Relaxed surfaces of Ba3Cu2O5 (Immm)

Miller indices refer to the conventional cell with roughly a = 3.9 Å, b = 4.1 Å, c = 21.2 Å. A slab's termination, or an adsorbate's site, needn't be the most stable one. Unless it was free, the lattice is the bulk crystal's, which may come from another functional.

A (001) slab with H added as an adsorbate (6 Ba, 4 Cu, 1 H and 10 O atoms, net moment 1 μB), relaxed in r2SCAN with the first 8 atoms held:
21
Lattice="0.3629 5.5556 0 -5.5675 0 0 0 0 23.5846" pbc="T T F"
O -5.566 0 6.679
Ba -2.783 0 6.659
O -2.601 2.778 6.679
Ba 0.182 2.778 6.659
O -4.084 1.389 8.531
O -1.119 4.167 8.531
Cu -5.567 0 8.582
Cu -2.602 2.778 8.582
O 0 0 10.433
Ba -2.784 0 10.57
Ba 0.181 2.777 10.585
O -2.603 2.777 10.704
Cu 0.361 5.553 12.456
Cu -2.604 2.775 12.63
O -4.23 1.247 12.834
O -0.978 4.305 12.835
O -2.606 2.774 14.516
Ba 0.175 2.772 14.615
Ba -2.426 5.549 14.625
O 0.359 5.552 15.694
H 0.354 5.547 16.658

A (001) slab (6 Ba, 4 Cu and 10 O atoms), relaxed in r2SCAN with the first 8 atoms held:
20
Lattice="0.3629 5.5556 0 -5.5675 0 0 0 0 23.5846" pbc="T T F"
O -5.566 0 6.679
Ba -2.783 0 6.659
O -2.601 2.778 6.679
Ba 0.182 2.778 6.659
O -4.084 1.389 8.531
O -1.119 4.167 8.531
Cu -5.567 0 8.582
Cu -2.602 2.778 8.582
Ba -2.783 0 10.544
O 0 0 10.544
O -2.602 2.778 10.545
Ba 0.182 2.778 10.544
Cu 0 0 12.507
Cu -2.602 2.778 12.507
O -4.084 1.389 12.558
O -1.119 4.167 12.558
Ba -2.783 0 14.43
O 0 0 14.41
O -2.602 2.778 14.41
Ba 0.182 2.778 14.43

A (001) slab with CO added as an adsorbate (6 Ba, 1 C, 4 Cu and 11 O atoms), relaxed in r2SCAN with the first 8 atoms held:
22
Lattice="0.3629 5.5556 0 -5.5675 0 0 0 0 23.5846" pbc="T T F"
O -5.566 0 6.679
Ba -2.783 0 6.659
O -2.601 2.778 6.679
Ba 0.182 2.778 6.659
O -4.084 1.389 8.531
O -1.119 4.167 8.531
Cu -5.567 0 8.582
Cu -2.602 2.778 8.582
Ba -2.783 0 10.544
O 0 0 10.544
O -2.602 2.778 10.544
Ba 0.182 2.778 10.547
Cu -2.602 2.777 12.505
Cu 0.363 5.555 12.506
O -4.078 1.382 12.556
O -1.126 4.172 12.556
O 0 0 14.405
Ba -5.385 2.778 14.43
O -2.601 2.777 14.404
Ba -2.421 5.555 14.433
C -5.307 2.846 17.792
O -5.32 2.835 18.92

A (001) slab with CO added as an adsorbate (6 Ba, 1 C, 4 Cu and 11 O atoms), relaxed in r2SCAN with the first 8 atoms held:
22
Lattice="0.3629 5.5556 0 -5.5675 0 0 0 0 23.5846" pbc="T T F"
O -5.566 0 6.679
Ba -2.783 0 6.659
O -2.601 2.778 6.679
Ba 0.182 2.778 6.659
O -4.084 1.389 8.531
O -1.119 4.167 8.531
Cu -5.567 0 8.582
Cu -2.602 2.778 8.582
O -0.001 0.003 10.511
Ba -2.783 0.002 10.569
O -2.603 2.779 10.555
Ba 0.181 2.778 10.57
Cu -5.199 5.55 12.445
Cu -2.608 2.787 12.507
O -4.135 1.334 12.606
O -1.066 4.219 12.605
O -2.626 2.805 14.351
O -0.085 0.092 14.478
Ba -2.826 0.019 14.588
Ba 0.166 2.819 14.57
C -0.114 0.117 15.903
O -4.568 4.856 16.435

A (001) slab with CO added as an adsorbate (6 Ba, 1 C, 4 Cu and 11 O atoms), relaxed in r2SCAN with the first 8 atoms held:
22
Lattice="0.3629 5.5556 0 -5.5675 0 0 0 0 23.5846" pbc="T T F"
O -5.566 0 6.679
Ba -2.783 0 6.659
O -2.601 2.778 6.679
Ba 0.182 2.778 6.659
O -4.084 1.389 8.531
O -1.119 4.167 8.531
Cu -5.567 0 8.582
Cu -2.602 2.778 8.582
O -0.001 0 10.538
O -2.601 2.781 10.545
Ba -2.783 0.001 10.55
Ba 0.181 2.779 10.554
Cu -5.565 0.001 12.489
Cu -2.606 2.78 12.502
O -4.095 1.375 12.562
O -1.111 4.186 12.571
O -5.542 0.021 14.412
O -2.607 2.779 14.381
Ba -2.783 0.005 14.472
Ba 0.171 2.788 14.485
C 0.23 5.295 16.491
O -5.047 0.572 16.947

A (001) slab with H2O added as an adsorbate (6 Ba, 4 Cu, 2 H and 11 O atoms), relaxed in r2SCAN with the first 8 atoms held:
23
Lattice="0.3629 5.5556 0 -5.5675 0 0 0 0 23.5846" pbc="T T F"
O -5.566 0 6.679
Ba -2.783 0 6.659
O -2.601 2.778 6.679
Ba 0.182 2.778 6.659
O -4.084 1.389 8.531
O -1.119 4.167 8.531
Cu -5.567 0 8.582
Cu -2.602 2.778 8.582
O -5.553 0.018 10.542
O -2.613 2.766 10.534
Ba -2.788 0.004 10.559
Ba -5.382 2.774 10.564
Cu -2.586 2.788 12.467
O -1.143 4.146 12.506
Cu 0.326 5.529 12.49
O -4.04 1.44 12.618
O 0.315 5.518 14.335
Ba -2.843 0.007 14.539
O -2.436 2.916 14.451
Ba -5.376 2.727 14.57
H -2.855 2.514 15.29
O -3.624 1.805 16.406
H -3.363 2.013 17.305

A (001) slab with H2O added as an adsorbate (6 Ba, 4 Cu, 2 H and 11 O atoms), relaxed in r2SCAN with the first 8 atoms held:
23
Lattice="0.3629 5.5556 0 -5.5675 0 0 0 0 23.5846" pbc="T T F"
O -5.566 0 6.679
Ba -2.783 0 6.659
O -2.601 2.778 6.679
Ba 0.182 2.778 6.659
O -4.084 1.389 8.531
O -1.119 4.167 8.531
Cu -5.567 0 8.582
Cu -2.602 2.778 8.582
O -5.553 0.013 10.543
O -2.615 2.767 10.537
Ba -2.789 0.003 10.562
Ba -5.384 2.773 10.565
Cu -2.59 2.786 12.469
O -1.144 4.141 12.509
Cu 0.33 5.53 12.492
O -4.042 1.435 12.616
O 0.31 5.522 14.338
Ba -2.839 0.003 14.542
O -2.445 2.912 14.453
Ba -5.379 2.731 14.565
H -2.863 2.517 15.297
O -3.618 1.809 16.406
H -3.379 2.022 17.309
